Relaxed surfaces of CuNi5Ge2 (I4/mmm)

Miller indices refer to the conventional cell with roughly a = 5.0 Å, c = 7.1 Å. A slab's termination, or an adsorbate's site, needn't be the most stable one. Unless it was free, the lattice is the bulk crystal's, which may come from another functional.

A (101) slab with H added as an adsorbate (9 Cu, 18 Ge, 1 H and 45 Ni atoms), relaxed in r2SCAN with the first 36 atoms held:
73
Lattice="7.4241 4.37 0 -0.1465 8.7401 0 0 0 24.3883" pbc="T T F"
Ge 3.697 2.176 5.741
Cu 2.369 4.336 5.729
Cu 7.367 4.336 5.729
Ge 1.124 6.546 5.741
Ge 6.123 6.546 5.741
Cu 4.795 8.707 5.729
Ni 1.178 2.149 5.903
Ni 4.877 4.357 5.903
Ni 3.604 6.519 5.903
Ni 2.305 8.727 5.903
Ni 7.303 8.727 5.903
Ni 6.03 10.889 5.903
Ge 1.275 0.75 7.857
Ni 0.012 2.949 7.896
Ni 5.01 2.949 7.896
Ni 2.514 2.953 7.86
Ni 1.23 5.135 7.86
Ge 3.7 5.12 7.857
Ni 6.228 5.135 7.86
Ni -0.058 7.323 7.86
Ni 2.438 7.319 7.896
Ni 4.94 7.323 7.86
Ni 3.655 9.505 7.86
Ge 6.126 9.49 7.857
Ni 0.073 1.514 9.919
Cu 2.572 1.514 9.919
Ge 1.286 3.699 9.919
Ni 3.785 3.699 9.919
Ge 6.284 3.699 9.919
Cu 0 5.884 9.919
Ni 2.499 5.884 9.919
Cu 4.998 5.884 9.919
Ni 1.213 8.069 9.919
Ge 3.712 8.069 9.919
Ni 6.211 8.069 9.919
Ni 4.925 10.254 9.919
Ni 0.147 0.088 11.974
Ni 1.365 2.267 11.971
Ge 3.867 2.278 11.97
Ni 0.072 4.463 11.971
Ni 2.574 4.457 11.971
Ni 5.069 4.46 11.967
Ge 1.297 6.645 11.97
Ni 3.787 6.637 11.967
Ge 6.292 6.645 11.971
Ni 2.496 8.826 11.972
Ni 5.001 8.825 11.973
Ni 6.209 11.008 11.972
Cu 0.179 3.047 14.013
Ni 2.668 3.042 14.017
Cu 5.174 3.06 14.032
Ni 1.383 5.225 14.018
Ge 3.867 5.218 14.031
Ni 6.365 5.226 14.016
Ni 0.095 7.401 14.004
Cu 2.615 7.408 14.032
Ni 5.086 7.398 14.016
Ge 1.294 9.584 14.029
Ni 3.799 9.6 14.004
Ge 6.29 9.589 14.029
Ni 0.25 1.605 16.004
Ni 2.743 1.619 16.004
Ni 0.175 5.981 16.004
Ni 1.395 8.176 16.008
Ni 6.377 8.178 16.004
Ni 5.107 10.361 16.008
Ni 3.951 3.812 16.058
Ni 2.68 5.975 16.058
Ni 5.165 5.981 16.052
Ge 1.439 3.789 16.18
Ge 3.898 8.212 16.179
Ge 6.354 12.531 16.179
H 3.933 5.256 16.949

A (101) slab with H added as an adsorbate (9 Cu, 18 Ge, 1 H and 45 Ni atoms), relaxed in r2SCAN with the first 36 atoms held:
73
Lattice="7.4241 4.37 0 -0.1465 8.7401 0 0 0 24.3883" pbc="T T F"
Ge 1.464 3.804 5.678
Ge 6.462 3.804 5.678
Ge 3.89 8.174 5.678
Ni 0.245 1.608 5.876
Ni 2.738 1.612 5.88
Ni 3.951 3.804 5.876
Ni 0.166 5.982 5.88
Ni 2.671 5.978 5.876
Ni 5.164 5.982 5.88
Ni 1.379 8.174 5.876
Ni 6.377 8.174 5.876
Ni 5.097 10.348 5.876
Ge 1.436 0.845 7.851
Cu 0.179 3.048 7.866
Ni 2.66 3.033 7.877
Cu 5.177 3.048 7.866
Ni 1.371 5.224 7.877
Ge 3.862 5.215 7.851
Ni 6.369 5.224 7.877
Ni 0.088 7.403 7.877
Cu 2.605 7.418 7.866
Ni 5.086 7.403 7.877
Ni 3.797 9.594 7.877
Ge 6.288 9.585 7.851
Ni 0.146 0.086 9.919
Ni 1.359 2.271 9.919
Ge 3.859 2.271 9.919
Ni 0.073 4.456 9.919
Ni 2.572 4.456 9.919
Ni 5.071 4.456 9.919
Ge 1.286 6.641 9.919
Ni 3.785 6.641 9.919
Ge 6.284 6.641 9.919
Ni 2.499 8.826 9.919
Ni 4.998 8.826 9.919
Ni 6.211 11.011 9.919
Ni 0.075 1.514 11.975
Ge 1.284 3.699 11.956
Ni 3.786 3.701 11.975
Cu -0.002 5.883 11.979
Ni 2.496 5.876 11.974
Cu 4.994 5.887 11.984
Ni 1.204 8.07 11.974
Ge 3.715 8.071 11.958
Ni 6.208 8.071 11.967
Cu 2.426 10.249 11.984
Ni 4.925 10.25 11.967
Ge 6.137 12.438 11.956
Ge 1.269 0.75 14.026
Ni 0.002 2.959 14
Ni 2.501 2.956 14.017
Ni 1.216 5.134 14.035
Ge 3.698 5.116 14.026
Ni 6.224 5.122 14.017
Ni -0.066 7.312 14.035
Ni 2.444 7.323 13.984
Ni 4.943 7.33 14.034
Ni 3.663 9.505 14.034
Ge 6.128 9.491 14.021
Ni 4.867 11.676 14
Ni 1.163 2.15 15.982
Ni 4.87 4.343 15.982
Ni 3.622 6.515 15.98
Ni 2.309 8.745 15.98
Ni 7.279 8.73 16.03
Ni 6.021 10.867 16.03
Ge 3.659 2.196 16.112
Cu 2.356 4.347 16.15
Ge 6.122 6.503 16.112
Ge 1.17 6.573 16.096
Cu 7.223 13.061 16.15
Cu 4.778 8.697 16.192
H 6.15 9.504 16.991

A (101) slab with CH3 added as an adsorbate (1 C, 9 Cu, 18 Ge, 3 H and 45 Ni atoms), relaxed in r2SCAN with the first 36 atoms held:
76
Lattice="7.4241 4.37 0 -0.1465 8.7401 0 0 0 24.3883" pbc="T T F"
Ge 3.697 2.176 5.741
Cu 2.369 4.336 5.729
Cu 7.367 4.336 5.729
Ge 1.124 6.546 5.741
Ge 6.123 6.546 5.741
Cu 4.795 8.707 5.729
Ni 1.178 2.149 5.903
Ni 4.877 4.357 5.903
Ni 3.604 6.519 5.903
Ni 2.305 8.727 5.903
Ni 7.303 8.727 5.903
Ni 6.03 10.889 5.903
Ge 1.275 0.75 7.857
Ni 0.012 2.949 7.896
Ni 5.01 2.949 7.896
Ni 2.514 2.953 7.86
Ni 1.23 5.135 7.86
Ge 3.7 5.12 7.857
Ni 6.228 5.135 7.86
Ni -0.058 7.323 7.86
Ni 2.438 7.319 7.896
Ni 4.94 7.323 7.86
Ni 3.655 9.505 7.86
Ge 6.126 9.49 7.857
Ni 0.073 1.514 9.919
Cu 2.572 1.514 9.919
Ge 1.286 3.699 9.919
Ni 3.785 3.699 9.919
Ge 6.284 3.699 9.919
Cu 0 5.884 9.919
Ni 2.499 5.884 9.919
Cu 4.998 5.884 9.919
Ni 1.213 8.069 9.919
Ge 3.712 8.069 9.919
Ni 6.211 8.069 9.919
Ni 4.925 10.254 9.919
Ni 0.149 0.088 11.971
Ni 1.362 2.265 11.969
Ge 3.865 2.275 11.966
Ni 0.068 4.452 11.976
Ni 2.576 4.453 11.974
Ni 5.072 4.466 11.973
Ni 3.78 6.639 11.976
Ge 6.298 6.644 11.964
Ge 1.295 6.652 11.964
Ni 2.495 8.831 11.969
Ni 4.997 8.831 11.974
Ni 6.22 11.006 11.973
Cu 0.19 3.029 14.038
Ni 2.661 3.023 14.016
Cu 5.173 3.044 14.006
Ni 1.373 5.236 13.997
Ge 3.863 5.22 14.031
Ni 6.386 5.227 14.018
Ni 0.099 7.416 14.018
Cu 2.595 7.436 14.038
Ni 5.098 7.4 13.997
Ni 3.788 9.599 14.016
Ge 6.293 9.584 14.032
Ge 1.443 0.849 14.052
Ni 3.94 3.809 16.004
Ni 0.164 6 16.003
Ni 2.688 6.008 16.01
Ni 5.179 5.972 16.002
Ni 6.412 8.174 16.01
Ni 5.095 10.335 16.004
Ni 0.256 1.584 16.084
Ni 2.723 1.605 16.075
Ge 6.408 3.771 16.143
Ge 1.474 3.883 16.137
Ge 3.965 8.144 16.137
Ni 1.365 8.195 16.084
C 1.519 0.894 17.671
H 0.643 1.403 18.116
H 2.408 1.417 18.079
H 1.392 8.621 18.116

A (101) slab with CH3 added as an adsorbate (1 C, 9 Cu, 18 Ge, 3 H and 45 Ni atoms), relaxed in r2SCAN with the first 36 atoms held:
76
Lattice="7.4241 4.37 0 -0.1465 8.7401 0 0 0 24.3883" pbc="T T F"
Ge 1.464 3.804 5.678
Ge 6.462 3.804 5.678
Ge 3.89 8.174 5.678
Ni 0.245 1.608 5.876
Ni 2.738 1.612 5.88
Ni 3.951 3.804 5.876
Ni 0.166 5.982 5.88
Ni 2.671 5.978 5.876
Ni 5.164 5.982 5.88
Ni 1.379 8.174 5.876
Ni 6.377 8.174 5.876
Ni 5.097 10.348 5.876
Ge 1.436 0.845 7.851
Cu 0.179 3.048 7.866
Ni 2.66 3.033 7.877
Cu 5.177 3.048 7.866
Ni 1.371 5.224 7.877
Ge 3.862 5.215 7.851
Ni 6.369 5.224 7.877
Ni 0.088 7.403 7.877
Cu 2.605 7.418 7.866
Ni 5.086 7.403 7.877
Ni 3.797 9.594 7.877
Ge 6.288 9.585 7.851
Ni 0.146 0.086 9.919
Ni 1.359 2.271 9.919
Ge 3.859 2.271 9.919
Ni 0.073 4.456 9.919
Ni 2.572 4.456 9.919
Ni 5.071 4.456 9.919
Ge 1.286 6.641 9.919
Ni 3.785 6.641 9.919
Ge 6.284 6.641 9.919
Ni 2.499 8.826 9.919
Ni 4.998 8.826 9.919
Ni 6.211 11.011 9.919
Ge 3.717 8.072 11.949
Ni 0.076 1.518 11.978
Ge 1.282 3.7 11.951
Ni 3.79 3.7 11.978
Cu -0.003 5.882 11.979
Ni 2.494 5.874 11.974
Cu 4.993 5.888 11.981
Ni 1.202 8.069 11.974
Ni 6.208 8.073 11.968
Cu 2.427 10.248 11.981
Ni 4.927 10.25 11.968
Ge 6.137 12.435 11.951
Ge 1.266 0.754 14.024
Ni -0.004 2.968 14.009
Ni 2.494 2.958 14.007
Ni 1.21 5.13 14.035
Ge 3.7 5.111 14.024
Ni 6.223 5.115 14.007
Ni -0.073 7.308 14.035
Ni 2.446 7.324 13.976
Ni 4.941 7.331 14.025
Ni 3.663 9.502 14.025
Ge 6.134 9.495 14.044
Ni 4.872 11.666 14.009
Ni 1.16 2.154 15.982
Ni 4.872 4.339 15.982
Ni 3.639 6.512 15.972
Ge 1.21 6.596 16.049
Ni 2.315 8.761 15.972
Ge 3.644 2.21 16.08
Cu 2.355 4.356 16.144
Ge 6.127 6.484 16.08
Ni 7.272 8.733 16.076
Ni 6.021 10.859 16.076
Cu 7.23 13.055 16.144
Cu 4.781 8.698 16.17
C 6.167 9.514 17.706
H 7.084 9.033 18.097
H 6.191 10.55 18.097
H 5.328 9.02 18.219

A (101) slab (9 Cu, 18 Ge and 45 Ni atoms), relaxed in HSE06+D4 with the first 36 atoms held:
72
Lattice="7.4241 4.37 0 -0.1465 8.7401 0 0 0 24.3883" pbc="T T F"
Ge 3.697 2.176 5.741
Cu 2.369 4.336 5.729
Cu 7.367 4.336 5.729
Ge 1.124 6.546 5.741
Ge 6.123 6.546 5.741
Cu 4.795 8.707 5.729
Ni 1.178 2.149 5.903
Ni 4.877 4.357 5.903
Ni 3.604 6.519 5.903
Ni 2.305 8.727 5.903
Ni 7.303 8.727 5.903
Ni 6.03 10.889 5.903
Ge 1.275 0.75 7.857
Ni 0.012 2.949 7.896
Ni 5.01 2.949 7.896
Ni 2.514 2.953 7.86
Ni 1.23 5.135 7.86
Ge 3.7 5.12 7.857
Ni 6.228 5.135 7.86
Ni -0.058 7.323 7.86
Ni 2.438 7.319 7.896
Ni 4.94 7.323 7.86
Ni 3.655 9.505 7.86
Ge 6.126 9.49 7.857
Ni 0.073 1.514 9.919
Cu 2.572 1.514 9.919
Ge 1.286 3.699 9.919
Ni 3.785 3.699 9.919
Ge 6.284 3.699 9.919
Cu 0 5.884 9.919
Ni 2.499 5.884 9.919
Cu 4.998 5.884 9.919
Ni 1.213 8.069 9.919
Ge 3.712 8.069 9.919
Ni 6.211 8.069 9.919
Ni 4.925 10.254 9.919
Ni 0.168 0.099 11.945
Ni 1.383 2.276 11.934
Ge 3.894 2.292 11.931
Ni 0.089 4.475 11.934
Ni 2.594 4.469 11.945
Ni 5.087 4.475 11.934
Ni 3.809 6.646 11.934
Ge 1.322 6.662 11.931
Ge 6.32 6.662 11.931
Ni 2.515 8.845 11.934
Ni 5.02 8.839 11.945
Ni 6.235 11.016 11.934
Ni 2.714 3.051 13.949
Ni 1.413 5.262 13.949
Ni 6.411 5.262 13.949
Ni 0.141 7.421 13.949
Ni 5.139 7.421 13.949
Ni 3.838 9.632 13.949
Ge 1.481 0.871 13.974
Cu 0.226 3.075 13.952
Cu 5.224 3.075 13.952
Ge 3.906 5.242 13.974
Cu 2.652 7.445 13.952
Ge 6.332 9.612 13.974
Ni 0.342 1.661 15.946
Ni 4.044 3.863 15.946
Ni 2.768 6.031 15.946
Ni 1.472 8.233 15.946
Ni 6.47 8.233 15.946
Ni 5.194 10.401 15.946
Ni 2.825 1.663 15.969
Ni 0.253 6.033 15.969
Ni 5.251 6.033 15.969
Ge 1.561 3.861 16.058
Ge 6.559 3.861 16.058
Ge 3.987 8.231 16.058

A (101) slab with H added as an adsorbate (9 Cu, 18 Ge, 1 H and 45 Ni atoms), relaxed in HSE06+D4 with the first 36 atoms held:
73
Lattice="7.4241 4.37 0 -0.1465 8.7401 0 0 0 24.3883" pbc="T T F"
Ge 3.697 2.176 5.741
Cu 2.369 4.336 5.729
Cu 7.367 4.336 5.729
Ge 1.124 6.546 5.741
Ge 6.123 6.546 5.741
Cu 4.795 8.707 5.729
Ni 1.178 2.149 5.903
Ni 4.877 4.357 5.903
Ni 3.604 6.519 5.903
Ni 2.305 8.727 5.903
Ni 7.303 8.727 5.903
Ni 6.03 10.889 5.903
Ge 1.275 0.75 7.857
Ni 0.012 2.949 7.896
Ni 5.01 2.949 7.896
Ni 2.514 2.953 7.86
Ni 1.23 5.135 7.86
Ge 3.7 5.12 7.857
Ni 6.228 5.135 7.86
Ni -0.058 7.323 7.86
Ni 2.438 7.319 7.896
Ni 4.94 7.323 7.86
Ni 3.655 9.505 7.86
Ge 6.126 9.49 7.857
Ni 0.073 1.514 9.919
Cu 2.572 1.514 9.919
Ge 1.286 3.699 9.919
Ni 3.785 3.699 9.919
Ge 6.284 3.699 9.919
Cu 0 5.884 9.919
Ni 2.499 5.884 9.919
Cu 4.998 5.884 9.919
Ni 1.213 8.069 9.919
Ge 3.712 8.069 9.919
Ni 6.211 8.069 9.919
Ni 4.925 10.254 9.919
Ni 0.161 0.097 11.941
Ni 1.385 2.274 11.938
Ge 3.891 2.295 11.925
Ni 0.089 4.477 11.938
Ni 2.589 4.466 11.944
Ni 5.082 4.471 11.936
Ni 3.804 6.643 11.936
Ge 1.323 6.657 11.925
Ge 6.315 6.659 11.925
Ni 2.508 8.834 11.939
Ni 5.015 8.832 11.94
Ni 6.223 11.015 11.939
Cu 0.217 3.069 13.942
Ni 6.406 5.258 13.947
Ni 0.143 7.416 13.934
Ni 5.134 7.418 13.947
Ni 3.835 9.635 13.934
Ni 2.713 3.058 13.954
Cu 5.213 3.083 13.969
Ge 3.905 5.24 13.967
Ni 1.419 5.257 13.955
Cu 2.654 7.431 13.969
Ge 1.33 9.603 13.955
Ge 6.323 9.611 13.955
Ni 0.335 1.652 15.93
Ni 1.468 8.226 15.939
Ni 6.459 8.23 15.93
Ni 5.187 10.4 15.939
Ge 1.529 3.842 16.037
Ni 4.019 3.869 15.988
Ni 0.244 6.03 15.951
Ni 2.763 6.006 15.988
Ni 5.229 6.019 15.994
Ge 3.983 8.249 16.035
Ni 2.672 10.395 15.951
Ge 6.427 12.588 16.035
H 4.004 5.298 16.893

A (101) slab with CH3 added as an adsorbate (1 C, 9 Cu, 18 Ge, 3 H and 45 Ni atoms), relaxed in HSE06+D4 with the first 36 atoms held:
76
Lattice="7.4241 4.37 0 -0.1465 8.7401 0 0 0 24.3883" pbc="T T F"
Ge 3.697 2.176 5.741
Cu 2.369 4.336 5.729
Cu 7.367 4.336 5.729
Ge 1.124 6.546 5.741
Ge 6.123 6.546 5.741
Cu 4.795 8.707 5.729
Ni 1.178 2.149 5.903
Ni 4.877 4.357 5.903
Ni 3.604 6.519 5.903
Ni 2.305 8.727 5.903
Ni 7.303 8.727 5.903
Ni 6.03 10.889 5.903
Ge 1.275 0.75 7.857
Ni 0.012 2.949 7.896
Ni 5.01 2.949 7.896
Ni 2.514 2.953 7.86
Ni 1.23 5.135 7.86
Ge 3.7 5.12 7.857
Ni 6.228 5.135 7.86
Ni -0.058 7.323 7.86
Ni 2.438 7.319 7.896
Ni 4.94 7.323 7.86
Ni 3.655 9.505 7.86
Ge 6.126 9.49 7.857
Ni 0.073 1.514 9.919
Cu 2.572 1.514 9.919
Ge 1.286 3.699 9.919
Ni 3.785 3.699 9.919
Ge 6.284 3.699 9.919
Cu 0 5.884 9.919
Ni 2.499 5.884 9.919
Cu 4.998 5.884 9.919
Ni 1.213 8.069 9.919
Ge 3.712 8.069 9.919
Ni 6.211 8.069 9.919
Ni 4.925 10.254 9.919
Ni 0.157 0.098 11.939
Ni 1.385 2.272 11.94
Ge 3.89 2.298 11.918
Ni 0.086 4.478 11.94
Ni 2.586 4.465 11.938
Ni 5.079 4.471 11.934
Ni 3.802 6.641 11.934
Ge 1.324 6.656 11.918
Ge 6.313 6.658 11.918
Ni 2.504 8.83 11.942
Ni 5.014 8.83 11.939
Ni 6.217 11.014 11.942
Cu 0.207 3.064 13.938
Ni 2.711 3.06 13.947
Ni 1.419 5.255 13.947
Ni 6.395 5.259 13.941
Ni 0.143 7.412 13.924
Ni 5.129 7.409 13.941
Ni 3.831 9.637 13.924
Cu 5.202 3.087 13.973
Ge 3.901 5.238 13.982
Cu 2.651 7.419 13.973
Ge 1.323 9.598 13.962
Ge 6.315 9.609 13.962
Ni 0.318 1.639 15.932
Ni 2.806 1.659 15.942
Ni 0.24 6.019 15.942
Ni 1.476 8.217 15.942
Ni 6.439 8.223 15.932
Ni 5.182 10.412 15.942
Ge 1.496 3.823 16.004
Ni 3.991 3.873 16.004
Ni 2.751 5.979 16.004
Ni 5.203 6.005 16.001
Ge 3.978 8.278 15.996
Ge 6.45 12.571 15.996
C 4.005 5.3 17.569
H 4.029 4.291 18.026
H 3.135 5.81 18.026
H 4.9 5.826 17.969
